Relaxed point defects in Ca2Pd2Ge3 (Cmcm)

Each is one defect in a periodic cell, named by the atoms that it adds and removes. Nearby atoms may have rearranged, and its site needn't be the most stable one. Unless it was free, the lattice is the bulk crystal's, which may come from another functional.

One Ca vacancy (Ca15Ge24Pd16), relaxed in r2SCAN:
55
Lattice="8.5102 0 -7.1433 -8.5102 0 -7.1433 -10.6378 9.0395 0" pbc="T T T"
Ca 0.005 1.064 -12.501
Ge -4.388 4.269 -12.501
Ge -12.766 7.944 -11.251
Ge -8.389 7.873 -11.276
Pd -6.378 3.505 -11.07
Pd -2.164 3.505 -11.081
Pd -8.477 5.544 -10.333
Pd -4.276 5.548 -10.332
Ge -2.148 1.095 -10.179
Ge 2.124 1.053 -10.198
Ca -0.007 2.81 -8.964
Ca -8.518 2.81 -8.894
Ca -4.239 2.814 -8.874
Ge -10.634 4.934 -8.934
Ge -6.378 4.904 -8.905
Ge -2.123 4.934 -8.925
Ca -14.888 7.936 -8.938
Ca -6.378 7.936 -8.92
Ca -10.635 7.964 -8.93
Ge -6.386 1.053 -7.66
Ge -2.103 1.058 -7.655
Ge 2.143 1.111 -7.682
Ge 6.362 1.095 -7.679
Pd -12.786 5.548 -7.527
Pd -8.516 5.545 -7.498
Pd -4.244 5.542 -7.495
Pd 0.033 5.544 -7.525
Pd -10.675 3.505 -6.778
Pd -6.384 3.476 -6.769
Pd -2.081 3.497 -6.773
Pd 2.133 3.505 -6.788
Ge -16.899 7.873 -6.583
Ge -12.868 7.881 -6.583
Ge -4.255 7.944 -6.607
Ge -8.507 7.959 -6.605
Ca -4.245 1.058 -5.357
Ca 0.004 1.149 -5.357
Ca 4.262 1.152 -5.357
Ge -8.536 4.094 -5.357
Ge -4.228 4.09 -5.357
Ge 0.141 4.261 -5.357
Ca -10.648 6.222 -5.357
Ca -6.383 6.196 -5.357
Ca -2.109 6.214 -5.357
Ge -12.868 7.881 -4.132
Ge -8.507 7.959 -4.11
Pd -6.384 3.476 -3.946
Pd -2.081 3.497 -3.942
Pd -8.516 5.545 -3.217
Pd -4.244 5.542 -3.22
Ge -2.103 1.058 -3.06
Ge 2.143 1.111 -3.033
Ca -4.239 2.814 -1.841
Ge -6.378 4.904 -1.81
Ca -10.635 7.964 -1.785

One Pd vacancy (Ca16Ge24Pd15), relaxed in r2SCAN:
55
Lattice="8.5102 0 -7.1433 -8.5102 0 -7.1433 -10.6378 9.0395 0" pbc="T T T"
Ca -0.004 0.986 -12.5
Ge -4.262 4.124 -12.496
Ca -6.376 6.231 -12.526
Ge -8.511 7.928 -11.254
Ge -12.762 7.918 -11.234
Pd -2.182 3.454 -11.1
Pd -6.383 3.554 -11.062
Pd -8.515 5.552 -10.33
Pd -4.223 5.559 -10.339
Ge -2.146 1.076 -10.178
Ge 2.137 1.085 -10.2
Ca -0.003 2.921 -9.07
Ca -8.524 2.836 -8.91
Ca -4.242 2.834 -8.917
Ge -10.641 4.939 -8.934
Ge -6.387 4.943 -8.916
Ge -2.156 4.959 -8.9
Ca -14.886 7.981 -8.912
Ca -10.63 7.967 -8.928
Ca -6.394 7.961 -8.927
Ge -6.376 1.104 -7.686
Ge -2.09 1.105 -7.678
Ge 2.089 1.113 -7.701
Ge 6.37 1.079 -7.67
Pd 0.003 5.537 -7.587
Pd -12.713 5.536 -7.483
Pd -4.305 5.533 -7.479
Pd -8.524 5.542 -7.419
Pd -10.637 3.483 -6.795
Pd -6.396 3.491 -6.791
Pd -2.102 3.504 -6.782
Pd 2.117 3.508 -6.781
Ge -17.022 7.93 -6.641
Ge -12.709 7.936 -6.604
Ge -4.303 7.915 -6.594
Ge -8.511 7.976 -6.602
Ca -4.239 1.069 -5.372
Ca 0.003 1.092 -5.369
Ca 4.244 1.087 -5.368
Ge -8.516 3.942 -5.406
Ge -4.254 4.109 -5.364
Ge 0.008 4.111 -5.352
Ca -2.126 6.206 -5.368
Ca -10.555 6.185 -5.229
Ca -6.471 6.185 -5.237
Ge -12.758 7.942 -4.099
Ge -8.509 8.067 -4.108
Pd -6.33 3.462 -3.953
Pd -2.12 3.5 -3.93
Pd -4.287 5.533 -3.203
Ge 2.118 1.188 -3.057
Ge -2.117 1.096 -3.039
Ca -4.255 2.817 -1.793
Ge -6.346 4.947 -1.756
Ca -10.646 7.988 -1.769

One Ge vacancy (Ca16Ge23Pd16), relaxed in r2SCAN:
55
Lattice="8.5102 0 -7.1433 -8.5102 0 -7.1433 -10.6378 9.0395 0" pbc="T T T"
Ca -0.012 1.053 -12.501
Ge -4.234 4.123 -12.507
Ca -6.374 6.213 -12.504
Ge -12.813 7.928 -11.268
Ge -8.503 7.961 -11.267
Pd -6.374 3.487 -11.073
Pd -2.137 3.503 -11.063
Pd -4.232 5.55 -10.369
Pd -8.503 5.575 -10.34
Ge -2.141 1.089 -10.189
Ge 2.133 1.112 -10.172
Ca -8.499 2.792 -8.98
Ca -14.913 7.947 -8.954
Ca -10.621 7.996 -8.977
Ca -6.395 7.998 -8.978
Ca -4.266 2.829 -8.934
Ca 0.011 2.793 -8.899
Ge -10.662 4.94 -8.93
Ge -2.118 4.921 -8.927
Ge -6.36 4.956 -8.929
Ge 2.131 0.96 -7.668
Ge -2.164 1.096 -7.68
Ge 6.412 1.08 -7.685
Ge -6.383 1.109 -7.634
Pd -8.516 5.25 -7.565
Pd -4.255 5.55 -7.509
Pd 0.002 5.534 -7.498
Pd -12.75 5.554 -7.509
Pd -10.672 3.457 -6.772
Pd -6.344 3.489 -6.77
Pd -2.13 3.493 -6.77
Pd 2.139 3.469 -6.779
Ge -17.013 7.944 -6.623
Ge -12.72 7.939 -6.629
Ge -4.286 7.929 -6.629
Ca -10.515 6.251 -5.452
Ca -6.507 6.258 -5.457
Ca -4.239 1.093 -5.357
Ca 0.071 1.063 -5.371
Ca 4.198 1.078 -5.369
Ge -4.272 4.14 -5.354
Ge 0.006 4.098 -5.356
Ca -2.123 6.218 -5.359
Ge -8.515 4.041 -5.316
Ge -12.707 7.928 -4.131
Ge -8.506 7.978 -4.147
Pd -6.375 3.528 -3.921
Pd -2.131 3.509 -3.927
Pd -8.508 5.54 -3.214
Pd -4.281 5.549 -3.218
Ge -2.139 1.084 -3.054
Ge 2.146 1.038 -2.993
Ca -4.262 2.794 -1.756
Ge -6.38 4.919 -1.765
Ca -10.613 7.95 -1.81
